Relaxed structures: Al0.4375Ga0.5625N/In0.1875Al0.3125Ga0.5N on GaN(0001)

Each layer is strained to the substrate's lattice, and an alloy is one quasirandom cell.

A superlattice of the two layers (Al20Ga24In4N48), relaxed in r2SCAN:
96
Lattice="6.364 0 0 -3.182 5.5114 0 0 0 30.9772" pbc="T T T"
N 4.781 0.924 0.648
N 3.211 3.691 0.615
N 1.553 0.879 0.681
N -0.054 3.662 0.676
Al -0.012 1.83 1.235
Ga 3.168 1.836 1.258
Al -1.606 4.585 1.275
Ga 1.583 4.582 1.259
N 0.024 1.849 3.146
N 3.138 1.856 3.207
N 1.587 4.546 3.214
N -1.607 4.585 3.181
Al 1.578 0.912 3.768
Ga 4.767 0.918 3.787
Al -0.015 3.664 3.76
Al 3.178 3.668 3.789
N 1.62 0.932 5.672
N 4.732 0.933 5.741
N 3.177 3.629 5.683
N -0.009 3.669 5.654
Ga 0.003 1.835 6.314
Al 3.168 1.837 6.318
Ga -1.598 4.589 6.312
Ga 1.584 4.578 6.324
N 3.173 1.874 8.229
N 0.003 1.837 8.261
N -1.624 4.573 8.271
N 1.619 4.567 8.287
Ga 1.592 0.915 8.895
Ga 4.767 0.922 8.879
Ga -0.007 3.671 8.904
Al 3.185 3.667 8.87
N 4.812 0.941 10.841
N 3.226 3.693 10.765
N 1.56 0.897 10.862
N -0.034 3.652 10.867
Ga 3.185 1.851 11.434
Al -1.596 4.586 11.436
Ga 1.608 4.584 11.427
Al 0.007 1.838 11.456
N -1.596 4.586 13.341
N 0.042 1.858 13.367
N 3.156 1.872 13.381
N 1.611 4.547 13.377
Al 1.613 0.905 13.936
Al 0.003 3.696 13.939
Ga 4.767 0.91 13.96
Al 3.195 3.68 13.984
N 1.727 0.847 15.813
N 0.011 3.822 15.823
N 4.661 0.849 15.898
N 3.191 3.678 15.906
In 0.026 1.845 16.526
Al 3.182 1.828 16.488
Al -1.568 4.605 16.471
Al 1.588 4.594 16.503
N 3.178 1.835 18.403
N -1.577 4.606 18.379
N 1.593 4.594 18.436
N 0.02 1.838 18.636
Ga 1.624 0.899 19.144
Ga 4.757 0.929 19.121
Ga -0.016 3.699 19.128
Ga 3.213 3.674 19.059
N 3.333 3.652 21.014
N 1.609 0.87 21.117
N 4.77 1.031 21.071
N -0.125 3.667 21.073
Ga 0.018 1.858 21.72
Ga 3.179 1.867 21.73
Al -1.589 4.589 21.75
In 1.618 4.576 21.756
N 0.133 1.881 23.709
N 3.06 1.895 23.685
N -1.599 4.631 23.692
N 1.61 4.49 23.854
Al 1.612 0.92 24.35
In 4.765 0.957 24.448
Ga -0.013 3.689 24.406
Ga 3.203 3.667 24.454
N 1.725 0.842 26.273
N -0.009 3.81 26.37
N 3.189 3.663 26.462
N 4.652 0.849 26.56
Al -1.581 4.605 27.003
In 0.046 1.839 27.085
Al 3.159 1.821 27.056
Al 1.575 4.577 27.05
N -1.6 4.598 28.93
N 3.143 1.827 28.972
N 1.568 4.568 28.97
N -0.01 1.831 29.195
Ga 3.174 3.671 29.621
Ga 1.591 0.89 29.701
Ga 4.73 0.894 29.659
Ga -0.025 3.693 29.687

A superlattice of the two layers (Al17Ga27In4N48), relaxed in r2SCAN:
96
Lattice="6.364 0 0 -3.182 5.5114 0 0 0 30.9772" pbc="T T T"
N 0.016 1.856 0.623
N 3.133 1.864 0.623
N -1.611 4.585 0.601
N 1.58 4.551 0.797
Al 1.579 0.913 1.206
Al -0.032 3.668 1.244
Ga 4.753 0.936 1.267
Al 3.184 3.665 1.261
N 1.619 0.931 3.116
N 3.183 3.621 3.147
N -0.026 3.665 3.127
N 4.724 0.94 3.212
Ga 0 1.832 3.772
Al 3.161 1.836 3.784
Ga -1.605 4.591 3.777
Ga 1.58 4.575 3.766
N -0.001 1.835 5.714
N 3.165 1.874 5.687
N -1.633 4.573 5.727
N 1.615 4.565 5.732
Ga 1.587 0.914 6.345
Ga 4.761 0.918 6.325
Ga -0.011 3.672 6.347
Al 3.177 3.667 6.326
N 3.22 3.693 8.221
N 1.556 0.895 8.303
N 4.805 0.939 8.281
N -0.039 3.654 8.306
Al 0.002 1.837 8.883
Ga 3.179 1.845 8.877
Al -1.598 4.589 8.884
Ga 1.598 4.586 8.875
N 0.037 1.855 10.777
N 3.151 1.862 10.823
N -1.594 4.591 10.792
N 1.599 4.552 10.827
Al 1.591 0.917 11.38
Ga 4.778 0.921 11.403
Al -0.001 3.672 11.376
Al 3.189 3.675 11.405
N 1.631 0.941 13.273
N 3.188 3.637 13.296
N 0.008 3.674 13.265
N 4.748 0.939 13.353
Ga 0.019 1.84 13.923
Al 3.178 1.84 13.917
Ga -1.582 4.6 13.906
Ga 1.597 4.587 13.944
N 3.179 1.838 15.815
N -1.58 4.606 15.847
N 0.021 1.839 15.872
N 1.599 4.593 15.91
Ga 1.606 0.919 16.518
Ga 4.776 0.948 16.492
Ga -0.015 3.671 16.507
Ga 3.216 3.665 16.488
N 4.784 1.044 18.443
N -0.125 3.65 18.449
N 3.333 3.649 18.425
N 1.603 0.877 18.493
Ga 0.023 1.856 19.124
Ga 3.182 1.862 19.11
Al -1.584 4.588 19.124
In 1.61 4.584 19.12
N 0.137 1.88 21.099
N 3.066 1.89 21.06
N -1.591 4.63 21.063
N 1.613 4.49 21.218
Al 1.619 0.916 21.722
In 4.767 0.952 21.823
Ga -0.006 3.691 21.78
Ga 3.207 3.667 21.817
N 1.735 0.84 23.633
N 0 3.812 23.739
N 3.194 3.664 23.823
N 4.66 0.848 23.933
In 0.06 1.836 24.441
Al 3.163 1.821 24.413
Al -1.575 4.606 24.362
Al 1.583 4.576 24.423
N 3.138 1.829 26.319
N -1.597 4.606 26.278
N 1.576 4.57 26.347
N 0.006 1.829 26.545
Ga 4.734 0.917 26.993
Ga -0.036 3.689 27.032
Ga 3.195 3.665 26.972
Ga 1.599 0.89 27.07
N 4.744 1.021 28.934
N 3.309 3.644 28.927
N 1.586 0.864 29.038
N -0.145 3.658 28.972
Ga -0.024 1.843 29.614
Ga 3.173 1.849 29.631
Al -1.608 4.579 29.65
In 1.591 4.585 29.653
